Relaxed structures: P-3m1 CaI2(0001) on Pnma SrCaSi(100)

8 cells of CaI2(0001) on 3 of SrCaSi(100), with [11-20] along [001]; the film is strained by +1.8% and −4.9% in the plane and +1.6% along its normal. The learned potential PET-MAD placed the film on the substrate, for up to three pairs of terminations. DFT then relaxed up to 6 Å on each side of the interface, with the rest of the substrate held and the rest of the film rigid, and the same atoms of each slab alone.

The interface (60 Ca, 48 I, 36 Si and 36 Sr atoms), relaxed in r2SCAN+rVV10:
180
Lattice="0 9.1053 0 -14.7329 0 0 0 0 57.6" pbc="T T F"
Sr -13.505 7.402 6.904
Sr -8.594 7.402 6.904
Sr -3.683 7.402 6.904
Ca -13.511 3.647 7.536
Ca -8.6 3.647 7.536
Ca -3.689 3.647 7.536
Si -11.049 5.574 8.148
Si -6.138 5.574 8.148
Si -1.227 5.574 8.148
Si -13.507 0.948 8.725
Si -8.596 0.948 8.725
Si -3.685 0.948 8.725
Ca -11.049 8.548 9.3
Ca -6.138 8.548 9.3
Ca -1.227 8.548 9.3
Sr -11.048 2.92 10.258
Sr -6.137 2.92 10.258
Sr -1.226 2.92 10.258
Sr -13.504 6.197 10.631
Sr -8.593 6.197 10.631
Sr -3.682 6.197 10.631
Ca -13.506 0.663 11.712
Ca -8.595 0.663 11.712
Ca -3.684 0.663 11.712
Si -11.05 8.139 12.346
Si -6.139 8.139 12.346
Si -1.228 8.139 12.346
Si -13.505 3.587 12.619
Si -8.594 3.587 12.619
Si -3.683 3.587 12.619
Ca -11.05 5.227 13.307
Ca -6.139 5.227 13.307
Ca -1.228 5.227 13.307
Sr -11.05 1.633 14.326
Sr -6.139 1.633 14.326
Sr -1.228 1.633 14.326
Sr -13.505 7.472 14.672
Sr -8.594 7.472 14.672
Sr -3.683 7.472 14.672
Ca -13.505 3.878 15.691
Ca -8.594 3.878 15.691
Ca -3.683 3.878 15.691
Si -11.05 5.519 16.379
Si -6.139 5.519 16.379
Si -1.228 5.519 16.379
Si -13.505 0.966 16.652
Si -8.594 0.966 16.652
Si -3.683 0.966 16.652
Ca -11.05 8.431 17.34
Ca -6.139 8.431 17.34
Ca -1.228 8.431 17.34
Sr -11.05 2.92 18.359
Sr -6.139 2.92 18.359
Sr -1.228 2.92 18.359
Sr -13.505 6.186 18.705
Sr -8.594 6.186 18.705
Sr -3.683 6.186 18.705
Ca -13.505 0.674 19.724
Ca -8.594 0.674 19.724
Ca -3.683 0.674 19.724
Si -11.05 8.139 20.412
Si -6.139 8.139 20.412
Si -1.228 8.139 20.412
Si -13.505 3.587 20.685
Si -8.594 3.587 20.685
Si -3.683 3.587 20.685
Ca -11.05 5.227 21.373
Ca -6.139 5.227 21.373
Ca -1.228 5.227 21.373
Sr -11.05 1.633 22.392
Sr -6.139 1.633 22.392
Sr -1.228 1.633 22.392
Sr -13.505 7.472 22.738
Sr -8.594 7.472 22.738
Sr -3.683 7.472 22.738
Ca -13.505 3.878 23.757
Ca -8.594 3.878 23.757
Ca -3.683 3.878 23.757
Si -11.05 5.519 24.445
Si -6.139 5.519 24.445
Si -1.228 5.519 24.445
Si -13.505 0.966 24.718
Si -8.594 0.966 24.718
Si -3.683 0.966 24.718
Ca -11.049 8.423 25.381
Ca -6.141 8.418 25.372
Ca -1.226 8.418 25.371
Sr -11.05 2.919 26.443
Sr -6.144 2.93 26.431
Sr -1.221 2.926 26.429
Sr -13.503 6.167 26.85
Sr -8.595 6.168 26.854
Sr -3.683 6.157 26.87
Ca -3.683 0.569 27.744
Ca -13.507 0.574 27.797
Ca -8.591 0.575 27.798
Si -6.133 8.15 28.352
Si -11.049 8.165 28.374
Si -1.234 8.151 28.351
Si -13.512 3.538 28.892
Si -8.587 3.538 28.893
Si -3.682 3.535 28.863
Ca -11.054 5.453 29.604
Ca -6.171 5.475 29.623
Ca -1.189 5.474 29.621
Sr -1.289 1.718 30.15
Sr -6.074 1.717 30.151
Sr -11.052 1.759 30.211
I -14.68 6.647 33.042
I -3.642 9.006 33.017
I -10.991 4.323 33.093
I -3.646 4.345 33.111
I -7.285 6.621 33.057
I -14.647 2.077 33.212
I -7.394 2.111 33.231
I -11.004 8.925 33.157
Ca -13.517 4.418 34.95
Ca -9.775 6.613 34.921
Ca -2.479 6.659 34.862
Ca -6.123 8.902 34.933
Ca -2.491 2.107 34.992
Ca -6.111 4.401 34.992
Ca -13.525 8.868 34.994
Ca -9.869 2.078 35.075
I -1.303 4.419 36.715
I -12.293 6.629 36.734
I -4.946 6.678 36.736
I -8.638 8.873 36.742
I -1.329 8.891 36.725
I -12.413 2.102 36.763
I -4.997 2.075 36.758
I -8.648 4.38 36.764
I -7.536 2.09 40.167
I -0.17 2.09 40.167
I -11.22 4.366 40.167
I -3.853 4.366 40.167
I -7.536 6.642 40.167
I -0.17 6.642 40.167
I -11.22 8.919 40.167
I -3.853 8.919 40.167
Ca -10.029 2.09 41.978
Ca -2.663 2.09 41.978
Ca -13.712 4.366 41.978
Ca -6.346 4.366 41.978
Ca -10.029 6.642 41.978
Ca -2.663 6.642 41.978
Ca -13.712 8.919 41.978
Ca -6.346 8.919 41.978
I -12.523 2.09 43.786
I -5.157 2.09 43.786
I -8.84 4.367 43.786
I -1.473 4.367 43.786
I -12.523 6.643 43.786
I -5.157 6.643 43.786
I -8.84 8.919 43.786
I -1.473 8.919 43.786
I -7.705 2.086 47.258
I -0.339 2.086 47.258
I -11.388 4.362 47.258
I -4.022 4.362 47.258
I -7.705 6.639 47.258
I -0.339 6.639 47.258
I -11.388 8.915 47.258
I -4.022 8.915 47.258
Ca -10.208 2.086 49.064
Ca -2.842 2.086 49.064
Ca -13.892 4.362 49.064
Ca -6.525 4.362 49.064
Ca -10.208 6.639 49.064
Ca -2.842 6.639 49.064
Ca -13.892 8.915 49.064
Ca -6.525 8.915 49.064
I -12.717 2.086 50.863
I -5.351 2.086 50.863
I -9.034 4.363 50.863
I -1.667 4.363 50.863
I -12.717 6.639 50.863
I -5.351 6.639 50.863
I -9.034 8.915 50.863
I -1.667 8.915 50.863

The strained slab of P-3m1 CaI2(0001) alone (24 Ca and 48 I atoms), relaxed in r2SCAN+rVV10:
72
Lattice="0 9.1053 0 -14.7329 0 0 0 0 32" pbc="T T F"
I -7.381 2.102 7.125
I -0.016 2.101 7.118
I -11.063 4.375 7.118
I -3.698 4.378 7.123
I -7.379 6.651 7.124
I -0.016 6.652 7.12
I -11.065 8.929 7.116
I -3.699 8.929 7.125
Ca -9.884 2.099 8.921
Ca -2.517 2.101 8.925
Ca -13.567 4.374 8.922
Ca -6.2 4.376 8.93
Ca -9.885 6.654 8.919
Ca -2.516 6.653 8.925
Ca -13.568 8.931 8.921
Ca -6.201 8.929 8.928
I -12.387 2.1 10.727
I -5.021 2.1 10.734
I -8.71 4.375 10.728
I -1.339 4.378 10.73
I -12.392 6.654 10.724
I -5.023 6.655 10.732
I -8.711 8.929 10.729
I -1.34 8.931 10.729
I -7.583 2.099 14.188
I -0.216 2.099 14.188
I -11.266 4.375 14.188
I -3.9 4.375 14.188
I -7.583 6.652 14.188
I -0.216 6.652 14.188
I -11.266 8.928 14.188
I -3.9 8.928 14.188
Ca -10.076 2.099 15.998
Ca -2.709 2.099 15.998
Ca -13.759 4.375 15.998
Ca -6.393 4.375 15.998
Ca -10.076 6.652 15.998
Ca -2.709 6.652 15.998
Ca -13.759 8.928 15.998
Ca -6.393 8.928 15.998
I -12.57 2.099 17.807
I -5.203 2.099 17.807
I -8.886 4.376 17.807
I -1.52 4.376 17.807
I -12.57 6.652 17.807
I -5.203 6.652 17.807
I -8.886 8.928 17.807
I -1.52 8.928 17.807
I -7.752 2.095 21.279
I -0.385 2.095 21.279
I -11.435 4.372 21.279
I -4.068 4.372 21.279
I -7.752 6.648 21.279
I -0.385 6.648 21.279
I -11.435 8.924 21.279
I -4.068 8.924 21.279
Ca -10.255 2.095 23.085
Ca -2.889 2.095 23.085
Ca -13.938 4.372 23.085
Ca -6.572 4.372 23.085
Ca -10.255 6.648 23.085
Ca -2.889 6.648 23.085
Ca -13.938 8.924 23.085
Ca -6.572 8.924 23.085
I -12.764 2.095 24.884
I -5.397 2.095 24.884
I -9.08 4.372 24.884
I -1.714 4.372 24.884
I -12.764 6.648 24.884
I -5.397 6.648 24.884
I -9.08 8.925 24.884
I -1.714 8.925 24.884
